Tetragonal AgAlZrTe4 from first principles

This crystal was built from AgAlSnTe4 (I-4; itself a constructed crystal) by replacing Sn by Zr.

How was it computed?
Structure relaxed by r2SCAN in the program VASP. Also run on that structure: the hybrid HSE06 (VASP). Relaxed separately: PBEsol (GPAW).

Computing times, on virtual CPUs of a shared Intel Xeon server
Method | k-points | One run
r2SCAN (VASP) | 8×8×8 | not given
r2SCAN (GPAW) | 8×8×8 | 11 min on 8 CPUs
PBEsol (GPAW) | 8×8×8 | 3.3 min on 4 CPUs
SOGGA11-X (VASP) | 4×4×4 | not given
HSE06 (VASP) | 8×8×8 | not given
One run is the wall time to compute the 7-atom cell from scratch, at fixed geometry with those k-points, plus any analysis of its bands, orbitals and charges, which differs between methods. HSE06 (VASP) takes its exact exchange from every second k-point along each axis.

Spin-orbit coupling is left out of the properties listed below, though the crystal holds Te.

Where are the atoms?
data_AgAlZrTe4
_symmetry_space_group_name_H-M 'I-4'
_symmetry_Int_Tables_number 82
_cell_length_a 6.354
_cell_length_b 6.354
_cell_length_c 12.118
_cell_angle_alpha 90
_cell_angle_beta 90
_cell_angle_gamma 90
loop_
_atom_site_label
_atom_site_fract_x
_atom_site_fract_y
_atom_site_fract_z
Al1 0.5 0 0.25
Ag1 0 0 0
Zr1 0 0 0.5
Te1 0.2478 0.2467 0.3641

Zr has 4 Te at 2.77 Å; Al has 4 Te at 2.63 Å; Ag has 4 Te at 2.81 Å.

What does the calculation predict?
Band gap (eV): r2SCAN gives 1.18, HSE06 gives 1.60, PBEsol gives 0.69
Formation energy (eV/atom): r2SCAN gives −0.539, PBEsol gives −0.338
Volume per atom (Å³): r2SCAN gives 34.95, PBEsol gives 32.46
Harmonic-mean electron mass (m_e): r2SCAN gives 0.635, PBEsol gives 0.530
Harmonic-mean hole mass (m_e): PBEsol gives 0.52

In r2SCAN the gap is indirect; the valence edge is mainly Te p; the conduction edge is mainly Zr d. SOGGA11-X typically makes a semiconductor's gap 1.6 eV too wide. The hybrid SOGGA11-X in the program VASP disagrees on the band gap, giving 3.17 eV.

What is known of its stability?
At 0 K, the machine-learned potential MACE-MPA-0 finds no imaginary vibration in a supercell of 56 atoms.